Relaxed structures: Fm-3m Cu(111) on P6/mmm AlB2(0001)

4 cells of Cu(111) on 3 of AlB2(0001), with [1-10] along [1-100]; the film is strained by +2.5% and +2.5% in the plane and −1.7% along its normal. The learned potential PET-MAD placed the film on the substrate, for up to three pairs of terminations. DFT then relaxed up to 6 Å on each side of the interface, with the rest of the substrate held and the rest of the film rigid, and the same atoms of each slab alone.

The interface (12 Al, 24 B and 24 Cu atoms), relaxed in r2SCAN+rVV10:
60
Lattice="0 5.1759 0 -4.4825 -2.588 0 0 0 38.4" pbc="T T F"
B -2.975 -1.714 7.513
B -4.47 -0.851 7.512
B -1.481 -0.851 7.512
B -4.469 0.874 7.513
B -1.481 0.874 7.513
B -2.975 1.737 7.512
Al -4.471 -2.578 9.018
Al -2.977 0.01 9.018
Al -1.482 2.598 9.018
B -4.474 -0.862 10.762
B -4.474 0.863 10.762
B -1.485 0.863 10.762
B -2.98 1.726 10.762
B -2.98 3.451 10.762
B -1.486 4.314 10.762
Al -2.988 0 12.362
Al 0 0 12.362
Al -1.494 2.588 12.362
B -2.988 -1.725 13.994
B -1.494 -0.863 13.994
B -1.494 0.863 13.994
B -2.988 1.725 13.994
B 0 1.725 13.994
B 0 3.451 13.994
Al -2.986 0 15.618
Al -1.499 2.59 15.619
Al -0.001 5.171 15.618
B -1.502 0.858 17.247
B 0 1.722 17.229
B -2.987 3.446 17.246
B -0.003 3.454 17.25
B -2.991 1.722 17.255
B -1.494 4.311 17.253
Al -4.48 -2.5 18.907
Al -3.046 -0.05 18.904
Al -1.442 2.545 18.903
Cu -0.016 1.798 20.858
Cu -2.159 0.584 20.98
Cu -2.359 3.175 20.972
Cu -0.027 4.271 21.015
Cu -3.786 -2.082 22.994
Cu -1.518 -0.777 23.015
Cu -3.725 0.48 22.997
Cu -1.498 1.85 22.988
Cu -3.006 -0.788 25.03
Cu -0.77 0.524 25.023
Cu -3.002 1.81 25.01
Cu -0.755 3.111 25.026
Cu -2.26 0.511 27.043
Cu -0.019 1.805 27.043
Cu -2.26 3.099 27.043
Cu -0.019 4.393 27.043
Cu -3.759 -2.082 29.045
Cu -1.518 -0.788 29.045
Cu -3.759 0.506 29.045
Cu -1.518 1.8 29.045
Cu -3.012 -0.786 31.035
Cu -0.771 0.508 31.035
Cu -3.012 1.802 31.035
Cu -0.771 3.096 31.035

The slab of P6/mmm AlB2(0001) alone (12 Al and 24 B atoms), relaxed in r2SCAN+rVV10:
36
Lattice="0 5.1759 0 -4.4825 -2.588 0 0 0 25.6" pbc="T T F"
B -2.975 -1.714 7.072
B -4.47 -0.851 7.072
B -1.481 -0.851 7.072
B -4.469 0.874 7.072
B -1.481 0.874 7.072
B -2.975 1.737 7.072
Al -4.471 -2.578 8.577
Al -2.977 0.01 8.577
Al -1.482 2.598 8.577
B -4.474 -0.862 10.322
B -4.474 0.863 10.321
B -1.485 0.863 10.321
B -2.98 1.726 10.322
B -2.98 3.451 10.321
B -1.486 4.314 10.322
Al -2.988 0 11.921
Al 0 0 11.921
Al -1.494 2.588 11.921
B -2.988 -1.725 13.553
B -1.494 -0.863 13.553
B -1.494 0.863 13.553
B -2.988 1.725 13.553
B 0 1.725 13.553
B 0 3.451 13.553
Al -2.991 -0.001 15.19
Al -0.003 -0.001 15.19
Al -1.497 2.587 15.19
B -2.993 -1.725 16.793
B -4.48 -0.867 16.793
B -1.499 0.863 16.793
B -2.986 1.721 16.793
B -0.005 3.451 16.793
B -1.492 4.309 16.793
Al -4.482 -2.586 18.542
Al -2.988 0.003 18.542
Al -1.492 2.59 18.542

The strained slab of Fm-3m Cu(111) alone (24 Cu atoms), relaxed in r2SCAN+rVV10:
24
Lattice="0 5.1759 0 -4.4825 -2.588 0 0 0 23.04" pbc="T T F"
Cu -2.247 0.536 6.509
Cu -0.005 1.83 6.509
Cu -2.247 3.124 6.509
Cu -0.005 4.418 6.509
Cu -3.741 -2.052 8.495
Cu -1.5 -0.758 8.495
Cu -3.741 0.536 8.495
Cu -1.5 1.829 8.495
Cu -3.004 -0.774 10.506
Cu -0.763 0.52 10.506
Cu -3.004 1.814 10.506
Cu -0.763 3.108 10.506
Cu -2.26 0.516 12.518
Cu -0.019 1.81 12.518
Cu -2.26 3.104 12.518
Cu -0.019 4.397 12.518
Cu -3.76 -2.078 14.52
Cu -1.518 -0.784 14.52
Cu -3.76 0.51 14.52
Cu -1.518 1.804 14.52
Cu -3.012 -0.781 16.51
Cu -0.771 0.512 16.51
Cu -3.012 1.806 16.51
Cu -0.771 3.1 16.51

The interface (12 Al, 24 B and 24 Cu atoms), relaxed in r2SCAN+rVV10:
60
Lattice="0 5.1759 0 -4.4825 -2.588 0 0 0 38.4" pbc="T T F"
Al -4.478 -2.579 7.548
Al -2.984 0.009 7.548
Al -1.49 2.597 7.548
B -4.478 -0.859 9.33
B -1.489 -0.859 9.33
B -4.476 0.866 9.329
B -1.488 0.866 9.329
B -2.983 1.729 9.33
B -2.982 3.454 9.329
Al -2.99 0.004 10.918
Al -0.001 0.004 10.918
Al -1.496 2.592 10.918
B -2.988 -1.725 12.544
B -1.494 -0.863 12.544
B -1.494 0.863 12.544
B -2.988 1.725 12.544
B 0 1.725 12.544
B 0 3.451 12.544
Al -2.988 0 14.176
Al 0 0 14.176
Al -1.494 2.588 14.176
B -2.991 -1.726 15.785
B -1.497 0.862 15.785
B -2.988 1.725 15.787
B -0.002 1.722 15.787
B -0.003 3.449 15.794
B -1.494 4.311 15.789
Al -2.975 -0.014 17.484
Al -0.002 0.013 17.485
Al -1.513 2.573 17.485
B -0.002 3.444 18.842
B -3.011 1.709 18.944
B -0.003 1.741 18.941
B -1.478 4.297 18.939
B -1.495 0.857 19.007
B -2.99 3.444 19.01
Cu -4.457 -1.708 20.861
Cu -2.197 -0.452 20.867
Cu -4.463 0.856 20.894
Cu -2.238 2.128 20.858
Cu -3.708 -0.427 22.895
Cu -1.464 0.857 22.884
Cu -3.712 2.156 22.892
Cu -1.474 3.44 22.895
Cu -2.958 0.862 24.916
Cu -0.724 2.155 24.918
Cu -2.966 3.452 24.919
Cu -0.72 4.742 24.917
Cu -4.46 -1.732 26.936
Cu -2.219 -0.438 26.936
Cu -4.46 0.856 26.936
Cu -2.219 2.15 26.936
Cu -3.718 -0.443 28.938
Cu -1.477 0.851 28.938
Cu -3.718 2.145 28.938
Cu -1.477 3.439 28.938
Cu -2.971 0.853 30.927
Cu -0.73 2.147 30.927
Cu -2.971 3.441 30.927
Cu -0.73 4.735 30.927
